Relaxed structures from a DFT study of Co at the coincidence interface of Rh(111) with Si-terminated 3C-SiC(111)

They can include metastable forms and reference structures, such as a clean host or a free molecule. Learned potentials proposed many of the starting structures, and made any amorphous part.

A slab (C36CoRh83Si36, net moment 4.6 μB), relaxed in r2SCAN with the first 30 atoms held:
156
Lattice="8.0618 4.6545 0 -8.0618 4.6545 0 0 0 36.14" pbc="T T F"
Si -5.377 3.107 14.035
Si -0.003 3.106 14.035
Si 5.372 3.107 14.035
Si -2.696 4.651 14.035
Si 2.679 4.651 14.035
Si 8.054 4.651 14.035
Si -5.374 6.2 14.035
Si 0 6.201 14.035
Si 5.375 6.201 14.035
C -4.483 4.653 14.525
C 0.892 4.653 14.525
C 6.267 4.653 14.525
C 0.892 1.55 14.658
C -1.795 3.102 14.677
C 3.579 3.101 14.677
C -1.795 6.204 14.658
C 3.579 6.204 14.658
C 0.892 7.756 14.677
Rh -3.145 2.312 16.517
Rh -0.436 2.327 16.517
Rh 2.23 2.311 16.517
Rh -7.179 4.664 16.517
Rh -1.804 4.665 16.517
Rh 3.57 4.665 16.517
Rh -3.123 6.982 16.517
Rh -0.457 6.966 16.517
Rh 2.251 6.982 16.517
Rh -4.483 4.653 16.585
Rh 0.892 4.653 16.585
Rh 6.267 4.653 16.585
Si 2.683 1.55 6.5
Si -0.004 3.1 6.5
Si 5.37 3.1 6.5
Si -2.69 4.652 6.496
Si 2.685 4.652 6.496
Si 8.059 4.652 6.496
Si -0.004 6.205 6.5
Si 5.371 6.205 6.5
Si 2.683 7.755 6.5
C 0.892 1.549 7.093
C -1.795 3.101 7.094
C 3.579 3.101 7.094
C -4.482 4.653 7.088
C 0.892 4.652 7.088
C 6.267 4.653 7.088
C -1.795 6.204 7.093
C 3.579 6.204 7.093
C 0.892 7.756 7.094
Si 0.892 1.549 9
Si -1.795 3.101 9.001
Si 3.579 3.101 9.001
Si -4.482 4.653 8.995
Si 0.892 4.652 8.995
Si 6.267 4.653 8.995
Si -1.795 6.204 9
Si 3.579 6.204 9
Si 0.892 7.756 9.001
C -0.901 1.547 9.611
C -3.588 3.103 9.61
C 1.786 3.103 9.611
C -6.271 4.653 9.61
C -0.896 4.653 9.61
C 4.478 4.653 9.611
C -3.588 6.201 9.611
C 1.787 6.201 9.611
C -0.901 7.758 9.611
Si -0.9 1.547 11.512
Si -3.588 3.103 11.512
Si 1.786 3.103 11.512
Si -6.271 4.653 11.512
Si -0.897 4.653 11.512
Si 4.478 4.653 11.512
Si -3.588 6.201 11.512
Si 1.787 6.201 11.512
Si -0.901 7.758 11.512
C -2.696 1.56 12.122
C 2.679 1.56 12.122
C -0.01 3.092 12.122
C -8.054 4.652 12.122
C -2.68 4.652 12.122
C 2.695 4.652 12.122
C -0.008 6.214 12.122
C -2.697 7.746 12.122
C 2.677 7.746 12.122
Rh 0.89 1.548 18.67
Rh -1.801 1.562 18.737
Rh -5.837 3.867 18.736
Rh -3.127 3.872 18.737
Rh -0.462 3.867 18.735
Rh 2.247 3.872 18.736
Rh 4.912 3.867 18.736
Rh -4.488 6.217 18.737
Rh -1.797 6.203 18.67
Rh 0.887 6.217 18.736
Rh 3.577 6.203 18.67
Rh -0.44 8.526 18.737
Rh -0.454 0.773 20.902
Rh -4.486 3.097 20.903
Rh -1.799 3.099 20.934
Rh 0.889 3.098 20.904
Rh 3.577 3.099 20.934
Rh -5.831 5.427 20.903
Rh -3.141 5.427 20.902
Rh -0.456 5.426 20.904
Rh 2.232 5.427 20.903
Rh 4.918 5.427 20.903
Rh -1.799 7.752 20.903
Rh 0.889 7.755 20.934
Rh -3.146 2.323 23.109
Rh -0.455 2.321 23.107
Rh 2.23 2.324 23.106
Rh -7.172 4.653 23.109
Rh -4.486 4.65 23.109
Rh -1.798 4.651 23.107
Rh 0.888 4.65 23.115
Rh 3.577 4.651 23.106
Rh 6.263 4.65 23.109
Rh -3.142 6.975 23.109
Rh -0.457 6.978 23.106
Rh 2.232 6.976 23.106
Rh -1.797 1.545 25.316
Rh 0.887 1.54 25.299
Rh -5.829 3.872 25.316
Rh -3.144 3.877 25.317
Rh -0.457 3.874 25.316
Rh 2.231 3.873 25.316
Rh 4.917 3.877 25.316
Rh -4.49 6.2 25.316
Rh -1.806 6.204 25.299
Rh 0.887 6.201 25.316
Rh 3.58 6.204 25.298
Rh -0.46 8.526 25.316
Rh -0.452 0.775 27.495
Rh -4.489 3.094 27.494
Rh -1.801 3.098 27.496
Rh 0.887 3.111 27.503
Rh 3.575 3.098 27.496
Rh -5.834 5.429 27.494
Rh -3.138 5.427 27.495
Rh -0.445 5.42 27.503
Rh 2.221 5.419 27.502
Rh 4.913 5.427 27.494
Rh -1.8 7.749 27.494
Rh 0.887 7.753 27.496
Rh -3.15 2.318 29.646
Rh -0.449 2.342 29.645
Rh 2.222 2.337 29.645
Rh -1.78 4.646 29.645
Co 0.886 4.649 29.58
Rh 3.549 4.647 29.645
Rh -7.177 4.654 29.647
Rh -3.141 6.974 29.647
Rh -0.448 6.961 29.645
Rh 2.216 6.957 29.644
Rh -4.488 4.648 29.65
Rh 6.26 4.65 29.65

A slab (C36CoRh84Si36, net moment 1.5 μB), relaxed in r2SCAN with the first 30 atoms held:
157
Lattice="8.0618 4.6545 0 -8.0618 4.6545 0 0 0 36.14" pbc="T T F"
Si -5.377 3.107 14.035
Si -0.003 3.106 14.035
Si 5.372 3.107 14.035
Si -2.696 4.651 14.035
Si 2.679 4.651 14.035
Si 8.054 4.651 14.035
Si -5.374 6.2 14.035
Si 0 6.201 14.035
Si 5.375 6.201 14.035
C -4.483 4.653 14.525
C 0.892 4.653 14.525
C 6.267 4.653 14.525
C 0.892 1.55 14.658
C -1.795 3.102 14.677
C 3.579 3.101 14.677
C -1.795 6.204 14.658
C 3.579 6.204 14.658
C 0.892 7.756 14.677
Rh -3.145 2.312 16.517
Rh -0.436 2.327 16.517
Rh 2.23 2.311 16.517
Rh -7.179 4.664 16.517
Rh -1.804 4.665 16.517
Rh 3.57 4.665 16.517
Rh -3.123 6.982 16.517
Rh -0.457 6.966 16.517
Rh 2.251 6.982 16.517
Rh -4.483 4.653 16.585
Rh 0.892 4.653 16.585
Rh 6.267 4.653 16.585
Co 0.886 1.538 5.008
Si 0.009 0.02 6.47
Si 2.631 1.565 6.494
Si 0.035 3.062 6.495
Si 5.369 3.103 6.501
Si 2.681 4.646 6.479
Si -2.69 4.652 6.534
Si -0.001 6.204 6.501
Si 5.383 6.196 6.476
Si 2.669 7.761 6.476
C -1.779 3.101 7.061
C 3.575 3.097 7.083
C 0.891 4.647 7.078
C 6.27 4.647 7.082
C -4.49 4.666 7.057
C -1.795 6.204 7.09
C 3.581 6.207 7.062
C 0.886 7.756 7.086
C 0.886 1.538 7.234
Si -1.787 3.099 8.991
Si 3.575 3.101 8.998
Si 0.894 4.648 8.992
Si -4.487 4.658 8.986
Si 6.268 4.653 8.99
Si -1.794 6.205 9.001
Si 3.58 6.204 8.981
Si 0.892 7.757 8.995
Si 0.889 1.544 9.057
C -0.911 1.546 9.629
C -3.587 3.106 9.589
C 1.789 3.108 9.63
C -6.266 4.644 9.63
C -0.895 4.652 9.605
C 4.476 4.655 9.6
C -3.589 6.202 9.605
C 1.789 6.201 9.6
C -0.9 7.759 9.609
Si -0.907 1.547 11.521
Si -3.588 3.104 11.504
Si 1.789 3.108 11.521
Si -6.267 4.647 11.521
Si -0.896 4.652 11.51
Si 4.476 4.654 11.507
Si -3.589 6.202 11.51
Si 1.789 6.201 11.508
Si -0.9 7.759 11.511
C -2.7 1.561 12.123
C 2.679 1.56 12.125
C -0.011 3.092 12.125
C -8.054 4.651 12.124
C -2.68 4.651 12.117
C 2.697 4.654 12.125
C -0.007 6.214 12.119
C -2.698 7.747 12.119
C 2.68 7.743 12.123
Rh 0.89 1.548 18.67
Rh -1.801 1.562 18.736
Rh -5.837 3.867 18.736
Rh -3.127 3.872 18.736
Rh -0.462 3.867 18.735
Rh 2.247 3.872 18.736
Rh 4.912 3.867 18.735
Rh -4.488 6.217 18.736
Rh -1.797 6.203 18.67
Rh 0.887 6.217 18.736
Rh 3.577 6.203 18.67
Rh -0.44 8.526 18.736
Rh -0.454 0.773 20.903
Rh -4.486 3.098 20.904
Rh -1.798 3.099 20.933
Rh 0.889 3.097 20.904
Rh 3.576 3.099 20.933
Rh -5.831 5.427 20.904
Rh -3.141 5.427 20.903
Rh -0.457 5.427 20.904
Rh 2.233 5.427 20.903
Rh 4.918 5.427 20.904
Rh -1.798 7.752 20.904
Rh 0.889 7.754 20.933
Rh -3.145 2.324 23.107
Rh -0.455 2.321 23.107
Rh 2.23 2.324 23.107
Rh -7.172 4.652 23.108
Rh -4.486 4.65 23.11
Rh -1.798 4.652 23.108
Rh 0.888 4.65 23.11
Rh 3.577 4.652 23.108
Rh 6.263 4.65 23.11
Rh -3.142 6.975 23.107
Rh -0.458 6.978 23.107
Rh 2.232 6.975 23.107
Rh -1.8 1.546 25.315
Rh 0.887 1.547 25.309
Rh -5.831 3.874 25.315
Rh -3.145 3.874 25.315
Rh -0.457 3.874 25.315
Rh 2.229 3.874 25.315
Rh 4.918 3.874 25.315
Rh -4.487 6.2 25.315
Rh -1.8 6.201 25.309
Rh 0.887 6.2 25.315
Rh 3.574 6.201 25.309
Rh -0.458 8.528 25.315
Rh -0.455 0.771 27.492
Rh -4.487 3.098 27.492
Rh -1.8 3.098 27.493
Rh 0.887 3.098 27.492
Rh 3.575 3.098 27.493
Rh -5.831 5.426 27.492
Rh -3.142 5.426 27.492
Rh -0.457 5.426 27.492
Rh 2.232 5.426 27.492
Rh 4.918 5.426 27.492
Rh -1.8 7.752 27.492
Rh 0.888 7.753 27.493
Rh -3.147 2.32 29.646
Rh -0.458 2.32 29.646
Rh 2.227 2.32 29.646
Rh -7.178 4.65 29.646
Rh -4.489 4.648 29.645
Rh -1.803 4.65 29.646
Rh 0.885 4.648 29.645
Rh 3.571 4.65 29.646
Rh 6.26 4.648 29.645
Rh -3.145 6.975 29.646
Rh -0.46 6.974 29.646
Rh 2.23 6.975 29.646
